Relaxed surfaces of Tc3H (P63/mmc)

Miller indices refer to the conventional cell with roughly a = 2.8 Å, c = 13.2 Å. A slab's termination, or an adsorbate's site, needn't be the most stable one. Unless it was free, the lattice is the bulk crystal's, which may come from another functional.

A (0001) slab (4 H and 12 Tc atoms), relaxed in r2SCAN:
16
Lattice="2.7862 0 0 0 4.8258 0 0 0 27.6674" pbc="T T F"
H 0 0.002 7.471
Tc 1.393 3.962 8.41
Tc 0 1.66 8.451
Tc 1.393 0.806 10.445
Tc 0 3.221 10.505
Tc 0 1.606 12.71
Tc 1.393 4.025 12.736
H 1.393 2.402 13.811
H 0 0.011 13.857
Tc 0 3.214 14.931
Tc 1.393 0.807 14.958
Tc 0 1.607 17.222
Tc 1.393 4.018 17.163
Tc 1.393 0.753 19.216
Tc 0 3.277 19.258
H 1.393 2.411 20.196

A (0001) slab with N added as an adsorbate (16 H, 1 N and 48 Tc atoms), relaxed in r2SCAN with the first 36 atoms held:
65
Lattice="5.5724 4.8258 0 -5.5724 4.8258 0 0 0 27.6674" pbc="T T F"
H 0 0.002 6.221
H -2.786 4.827 6.221
H 0 4.827 6.221
H 2.786 4.827 6.221
Tc 0 1.66 7.201
Tc -4.179 3.962 7.16
Tc -1.393 3.962 7.16
Tc 1.393 3.962 7.16
Tc 4.179 3.962 7.16
Tc -2.786 6.486 7.201
Tc 0 6.486 7.201
Tc 2.786 6.486 7.201
Tc -4.179 5.632 9.195
Tc -1.393 5.632 9.195
Tc 1.393 5.632 9.195
Tc 4.179 5.632 9.195
Tc -2.786 3.221 9.255
Tc 0 3.221 9.255
Tc 2.786 3.221 9.255
Tc 0 8.047 9.255
Tc 0 1.606 11.46
Tc -4.179 4.025 11.486
Tc -1.393 4.025 11.486
Tc 1.393 4.025 11.486
Tc 4.179 4.025 11.486
Tc -2.786 6.432 11.46
Tc 0 6.432 11.46
Tc 2.786 6.432 11.46
H 0 0.011 12.607
H -1.393 2.402 12.561
H 1.393 2.402 12.561
H -2.786 4.837 12.607
H 0 4.837 12.607
H 2.786 4.837 12.607
H -1.393 7.228 12.561
H 1.393 7.228 12.561
Tc -2.784 3.215 13.693
Tc 0 3.213 13.706
Tc 2.784 3.215 13.693
Tc -4.179 5.631 13.709
Tc -1.397 5.633 13.706
Tc 1.397 5.633 13.706
Tc 4.179 5.631 13.709
Tc 0 8.028 13.687
Tc 0 1.598 15.942
Tc -4.185 4.004 15.924
Tc -1.405 4.003 15.887
Tc 1.405 4.003 15.887
Tc 4.185 4.004 15.924
Tc -2.754 6.442 15.931
Tc 2.754 6.442 15.931
Tc 0 6.449 15.973
Tc -2.859 3.223 17.952
Tc 2.859 3.223 17.952
Tc 0 3.251 18.033
Tc -4.15 5.609 18.006
Tc 4.15 5.609 18.006
Tc -1.428 5.68 18.01
Tc 1.428 5.68 18.01
Tc 0 7.953 18.026
N 0 1.58 19.019
H -1.462 4.07 18.986
H 1.462 4.07 18.986
H -1.399 7.258 19.12
H 1.399 7.258 19.12

A (0001) slab with O added as an adsorbate (16 H, 1 O and 48 Tc atoms), relaxed in r2SCAN with the first 36 atoms held:
65
Lattice="5.5724 4.8258 0 -5.5724 4.8258 0 0 0 27.6674" pbc="T T F"
H 0 0.002 6.221
H -2.786 4.827 6.221
H 0 4.827 6.221
H 2.786 4.827 6.221
Tc 0 1.66 7.201
Tc -4.179 3.962 7.16
Tc -1.393 3.962 7.16
Tc 1.393 3.962 7.16
Tc 4.179 3.962 7.16
Tc -2.786 6.486 7.201
Tc 0 6.486 7.201
Tc 2.786 6.486 7.201
Tc -4.179 5.632 9.195
Tc -1.393 5.632 9.195
Tc 1.393 5.632 9.195
Tc 4.179 5.632 9.195
Tc -2.786 3.221 9.255
Tc 0 3.221 9.255
Tc 2.786 3.221 9.255
Tc 0 8.047 9.255
Tc 0 1.606 11.46
Tc -4.179 4.025 11.486
Tc -1.393 4.025 11.486
Tc 1.393 4.025 11.486
Tc 4.179 4.025 11.486
Tc -2.786 6.432 11.46
Tc 0 6.432 11.46
Tc 2.786 6.432 11.46
H 0 0.011 12.607
H -1.393 2.402 12.561
H 1.393 2.402 12.561
H -2.786 4.837 12.607
H 0 4.837 12.607
H 2.786 4.837 12.607
H -1.393 7.228 12.561
H 1.393 7.228 12.561
Tc -2.785 3.215 13.686
Tc 0 3.213 13.707
Tc 2.785 3.215 13.686
Tc -4.177 5.632 13.71
Tc -1.396 5.633 13.709
Tc 1.396 5.633 13.709
Tc 4.177 5.632 13.71
Tc 0 8.028 13.684
Tc 0 1.602 15.933
Tc -4.184 4.009 15.932
Tc -1.406 4.003 15.898
Tc 1.406 4.003 15.898
Tc 4.184 4.009 15.932
Tc -2.76 6.443 15.949
Tc 2.76 6.443 15.949
Tc 0 6.444 15.974
Tc -2.871 3.24 17.961
Tc 2.871 3.24 17.961
Tc 0 3.285 18.011
Tc -4.137 5.6 17.995
Tc 4.137 5.6 17.995
Tc -1.434 5.66 18.015
Tc 1.434 5.66 18.015
Tc 0 7.946 18.027
H -1.47 4.049 19.004
H 1.47 4.049 19.004
O 0 1.582 19.078
H -1.404 7.24 19.118
H 1.404 7.24 19.118

A (0001) slab (16 H and 48 Tc atoms), relaxed in r2SCAN with the first 36 atoms held:
64
Lattice="5.5724 4.8258 0 -5.5724 4.8258 0 0 0 27.6674" pbc="T T F"
H 0 0.002 6.221
H -2.786 4.827 6.221
H 0 4.827 6.221
H 2.786 4.827 6.221
Tc 0 1.66 7.201
Tc -4.179 3.962 7.16
Tc -1.393 3.962 7.16
Tc 1.393 3.962 7.16
Tc 4.179 3.962 7.16
Tc -2.786 6.486 7.201
Tc 0 6.486 7.201
Tc 2.786 6.486 7.201
Tc -4.179 5.632 9.195
Tc -1.393 5.632 9.195
Tc 1.393 5.632 9.195
Tc 4.179 5.632 9.195
Tc -2.786 3.221 9.255
Tc 0 3.221 9.255
Tc 2.786 3.221 9.255
Tc 0 8.047 9.255
Tc 0 1.606 11.46
Tc -4.179 4.025 11.486
Tc -1.393 4.025 11.486
Tc 1.393 4.025 11.486
Tc 4.179 4.025 11.486
Tc -2.786 6.432 11.46
Tc 0 6.432 11.46
Tc 2.786 6.432 11.46
H 0 0.011 12.607
H -1.393 2.402 12.561
H 1.393 2.402 12.561
H -2.786 4.837 12.607
H 0 4.837 12.607
H 2.786 4.837 12.607
H -1.393 7.228 12.561
H 1.393 7.228 12.561
Tc -2.784 3.212 13.687
Tc 0 3.212 13.685
Tc 2.784 3.212 13.687
Tc -4.18 5.629 13.698
Tc -1.394 5.633 13.706
Tc 1.394 5.633 13.706
Tc 4.18 5.629 13.698
Tc 0 8.035 13.691
Tc 0 1.606 15.921
Tc -4.168 4.025 15.935
Tc -1.392 4.014 15.917
Tc 1.392 4.014 15.917
Tc 4.168 4.025 15.935
Tc -2.772 6.434 15.95
Tc 0 6.449 15.981
Tc 2.772 6.434 15.95
Tc -4.201 5.633 17.94
Tc 4.201 5.633 17.94
Tc -2.819 3.203 17.987
Tc 0 3.199 17.977
Tc 2.819 3.203 17.987
Tc -1.422 5.669 18.01
Tc 1.422 5.669 18.01
Tc 0 8.031 18.021
H -1.411 4.017 18.986
H 1.411 4.017 18.986
H -1.391 7.275 19.088
H 1.391 7.275 19.088
